Relaxed surfaces of La2BiO2 (Ibam)

Miller indices refer to the conventional cell with roughly a = 11.5 Å, b = 5.8 Å, c = 14.3 Å. A slab's termination, or an adsorbate's site, needn't be the most stable one. Unless it was free, the lattice is the bulk crystal's, which may come from another functional.

A (213) slab (16 Bi, 32 La and 32 O atoms), relaxed in r2SCAN:
80
Lattice="9.6345 0 0 -3.3948 16.0131 0 0 0 26.5161" pbc="T T F"
O 8.041 1.777 7.824
O 7.071 5.766 7.918
O 6.289 9.732 7.926
O 5.524 13.716 7.858
Bi 2.309 8.481 8.537
La 4.208 15.563 8.462
La 0.509 2.274 8.635
La 6.662 3.583 8.569
Bi 3.082 5.27 8.616
La 5.768 7.566 8.633
La 4.997 11.537 8.566
La -1.947 14.145 8.627
La -0.395 6.235 8.729
La -1.146 10.157 8.71
Bi 1.664 12.647 8.805
Bi 4.411 1.026 8.981
O 0.168 0.025 9.233
O -0.826 4.009 9.397
O -2.426 12.012 9.357
O -1.697 8.025 9.473
O 0.886 2.299 10.898
O -1.622 14.285 10.892
O -0.031 6.273 11.024
O -0.817 10.263 11
Bi 6.517 1.173 11.414
La 0.489 0.098 11.666
La 3.133 2.803 11.657
Bi 5.761 5.543 11.721
La 2.235 6.769 11.701
La 1.43 10.732 11.735
Bi 4.165 13.213 11.739
La 0.613 14.741 11.661
La -0.445 4.085 11.793
La -1.313 8.091 11.844
Bi 4.92 9.836 11.811
La -2.067 12.108 11.758
O 2.643 0.577 12.43
O 1.748 4.56 12.488
O 0.095 12.562 12.525
O 0.892 8.553 12.553
O 3.596 2.873 13.963
O 2.74 6.866 14.028
O 0.999 14.877 13.991
O 1.845 10.849 14.087
Bi 9.203 1.589 14.705
La 5.801 3.334 14.672
La 4.933 7.341 14.724
La 3.058 0.693 14.781
La 2.253 4.657 14.815
Bi 8.361 5.883 14.796
La 3.999 11.328 14.85
Bi 6.563 14.226 14.777
La 3.161 15.331 14.759
La 1.355 8.622 14.859
La 0.48 12.698 14.855
Bi -2.029 10.253 15.102
O 5.305 1.163 15.516
O 4.519 5.152 15.492
O 3.601 9.126 15.618
O 2.715 13.154 15.624
O 6.185 3.401 17.044
O 5.314 7.417 17.119
O 3.519 15.427 17.159
O 4.32 11.401 17.283
Bi 0.076 10.399 17.535
Bi -0.571 14.792 17.712
La 5.634 1.269 17.806
La 4.883 5.19 17.787
La 8.354 3.86 17.884
Bi 1.406 6.156 17.9
La 7.461 7.843 17.947
La 3.978 9.152 17.881
La 3.04 13.293 17.889
La 5.731 15.902 17.95
Bi 2.179 2.944 17.979
La 6.519 11.876 18.054
O 7.834 1.694 18.59
O 7.051 5.66 18.598
O 6.082 9.649 18.692
O 5.204 13.723 18.658

A (112) slab (12 Bi, 24 La and 24 O atoms), relaxed in r2SCAN:
60
Lattice="9.6345 0 0 4.4879 11.8402 0 0 0 28.2391" pbc="T T F"
O 7.948 3.574 7.872
La 7.494 1.415 8.141
La 10.149 3.732 8.767
O 9.535 1.531 8.855
Bi 4.398 2.481 8.851
O 7.088 7.34 8.985
La 6.638 5.111 9.113
Bi 3.091 6.714 9.47
O 8.839 5.266 9.94
La 9.266 7.594 9.863
Bi 11.916 9.865 10.13
O 6.265 11.033 10.051
La 5.785 8.838 10.199
La 8.411 11.438 10.823
O 10.551 3.209 10.942
La 0.477 0.783 11.033
O 7.979 9.098 11.059
Bi 6.494 2.111 11.274
La 3.106 3.478 11.854
O 2.645 1.153 12.028
O 9.659 7.042 12.085
La 9.222 4.712 12.251
Bi 5.832 6.166 12.703
La 11.896 7.343 12.871
O 11.405 5.011 13.085
O 8.841 10.932 13.107
La 8.362 8.618 13.339
Bi 4.911 10.217 13.805
La 11.071 11.186 13.915
O 3.545 2.965 14.115
O 10.578 8.875 14.124
La 3.052 0.654 14.325
Bi 9.212 1.623 14.434
La 5.76 3.222 14.9
O 5.281 0.908 15.132
O 2.718 6.829 15.154
La 2.226 4.498 15.368
Bi 8.29 5.674 15.536
La 4.9 7.128 15.988
O 4.463 4.798 16.154
O 11.478 10.687 16.211
La 11.016 8.363 16.385
Bi 7.628 9.73 16.965
O 6.143 2.742 17.18
La 13.646 11.057 17.206
O 3.572 8.632 17.297
La 5.711 0.402 17.416
La 8.337 3.002 18.04
Bi 2.207 1.975 18.109
O 7.857 0.808 18.188
O 5.283 6.575 18.299
La 4.856 4.246 18.376
Bi 11.031 5.127 18.769
La 7.484 6.729 19.126
O 7.034 4.5 19.254
Bi 9.725 9.359 19.388
O 4.587 10.31 19.384
La 3.974 8.109 19.472
La 6.628 10.425 20.098
O 6.175 8.267 20.367

A (211) slab (12 Bi, 24 La and 24 O atoms), relaxed in r2SCAN with the first 24 atoms held:
60
Lattice="9.6345 0 0 -0.7674 12.639 0 0 0 27.2075" pbc="T T F"
Bi 5.746 4.588 11.332
Bi 8.511 1.313 11.519
Bi 0.357 11.326 11.754
Bi 3.121 8.051 11.942
O 4.375 0.978 12.615
O 1.779 4.135 12.62
O 8.817 7.291 12.625
O 6.212 10.454 12.62
La 9.219 4.972 12.949
La 6.618 8.132 12.948
La 2.18 1.821 12.956
La 4.014 11.3 12.957
La 5.702 2.079 14.251
La 3.101 5.239 14.251
La 0.498 8.406 14.26
La 7.531 11.566 14.259
O 3.508 2.922 14.592
O 0.903 6.085 14.587
O 7.933 9.247 14.583
O 5.336 12.404 14.587
Bi 3.994 8.487 15.266
Bi 6.759 5.212 15.453
Bi 9.007 2.587 15.689
Bi 1.37 11.951 15.876
Bi 5.14 4.056 8.351
O 3.421 0.145 8.719
O 0.819 3.299 8.722
O 7.996 6.63 8.706
O 5.443 9.808 8.689
Bi 2.515 7.477 8.812
La 8.42 4.391 8.974
La 5.866 7.466 8.966
La 3.325 10.614 9.017
La 1.396 1.152 9.077
La 4.82 1.345 10.292
La 2.237 4.488 10.257
La -0.346 7.656 10.346
La 6.69 10.815 10.377
O 2.635 2.143 10.648
O 0.028 5.348 10.663
O 7.085 8.531 10.653
O 4.523 11.675 10.655
O 7.088 11.191 16.544
O 5.248 1.757 16.559
O 2.593 4.863 16.552
O 0.03 8.007 16.554
La 0.425 5.724 16.83
La 3.063 2.555 16.915
La 7.461 8.883 16.862
La 4.878 12.051 16.951
La 6.487 2.748 18.13
La 3.791 5.925 18.191
La 1.25 9.073 18.241
La 8.33 12.147 18.234
Bi 4.6 9.062 18.395
O 7.064 0.6 18.486
O 4.462 3.755 18.488
O 1.672 6.731 18.519
O 8.754 9.909 18.501
Bi 1.976 12.483 18.857

A (203) slab (24 Bi, 48 La and 48 O atoms), relaxed in r2SCAN:
120
Lattice="5.8099 0 0 0 44.8861 0 0 0 25.0004" pbc="T T F"
Bi 5.051 7.355 7.835
Bi 3.664 29.798 7.835
La 4.537 11.874 7.893
La 4.177 34.317 7.893
O 3.092 2.177 8.045
O 0.116 13.657 8.028
O 5.623 24.62 8.045
O 2.789 36.1 8.028
La 4.48 0.36 8.1
O 0.02 2.186 8.051
La 4.461 3.938 8.148
O 3.215 13.7 8.075
La 4.235 22.803 8.1
O 2.885 24.629 8.051
La 4.254 26.381 8.148
O 5.5 36.143 8.075
Bi 3.721 18.744 8.17
Bi 4.994 41.187 8.17
La 4.584 15.448 8.366
La 4.13 37.891 8.366
Bi 1.496 5.848 9.34
Bi 1.409 28.291 9.34
O 3.026 11.237 9.527
O 5.689 33.68 9.527
O 0.12 11.27 9.596
O 2.785 33.713 9.596
La 1.521 9.334 9.653
La 1.633 13.222 9.722
La 1.384 31.777 9.653
La 1.272 35.665 9.722
La 1.56 1.919 9.798
O 5.713 22.383 9.816
La 1.345 24.362 9.798
O 3.002 44.826 9.816
Bi 1.71 16.907 9.856
O 2.805 22.415 9.86
Bi 1.195 39.35 9.856
O 0.1 44.858 9.86
La 1.38 20.513 9.994
La 1.525 42.956 9.994
La 4.427 7.049 11.365
O 0.062 9.002 11.433
O 2.975 8.985 11.428
La 4.288 29.492 11.365
O 2.843 31.445 11.433
O 5.74 31.428 11.428
Bi 4.39 3.458 11.458
La 4.426 10.843 11.471
Bi 4.325 25.901 11.458
La 4.289 33.287 11.471
Bi 4.619 14.486 11.726
La 4.292 18.332 11.716
Bi 4.096 36.929 11.726
La 4.423 40.775 11.716
O 2.846 20.227 11.792
O 5.727 20.215 11.792
La 4.282 22.131 11.767
O 0.059 42.67 11.792
O 2.988 42.658 11.792
La 4.433 44.574 11.767
La 1.528 4.754 13.234
O 0.083 6.67 13.208
O 2.964 6.658 13.209
La 1.377 27.198 13.234
O 2.822 29.113 13.208
O 5.751 29.101 13.209
La 1.518 8.553 13.284
Bi 1.191 12.399 13.274
La 1.387 30.996 13.284
Bi 1.714 34.842 13.274
Bi 1.485 0.984 13.542
La 1.384 16.042 13.53
Bi 1.42 23.427 13.542
La 1.521 38.485 13.53
O 2.835 17.901 13.573
O 5.748 17.883 13.567
La 1.383 19.836 13.636
O 0.07 40.344 13.573
O 2.967 40.326 13.567
La 1.522 42.279 13.636
La 4.43 6.372 15.007
La 4.285 28.815 15.007
O 3.005 4.47 15.14
Bi 4.1 9.978 15.144
O 5.71 26.913 15.14
Bi 4.615 32.421 15.144
La 4.465 2.523 15.202
O 0.097 4.502 15.184
La 4.25 24.966 15.202
O 2.808 26.945 15.184
La 4.177 13.663 15.278
La 4.289 17.551 15.347
La 4.538 36.106 15.278
La 4.426 39.995 15.347
O 5.69 15.615 15.404
O 3.025 38.058 15.404
O 2.784 15.648 15.473
O 0.121 38.091 15.473
Bi 4.314 21.037 15.66
Bi 4.401 43.48 15.66
La 1.225 11.437 16.634
La 1.68 33.88 16.634
Bi 2.089 8.141 16.83
Bi 0.816 30.584 16.83
La 1.556 0.504 16.852
O 2.925 2.256 16.949
La 1.575 4.082 16.9
O 2.595 13.185 16.926
La 1.349 22.947 16.852
O 5.789 24.699 16.949
La 1.33 26.526 16.9
O 0.31 35.628 16.926
O 0.187 2.265 16.955
O 5.694 13.228 16.972
O 2.718 24.708 16.955
O 3.021 35.671 16.972
La 1.272 15.011 17.107
La 1.632 37.454 17.107
Bi 0.759 19.53 17.165
Bi 2.146 41.973 17.165
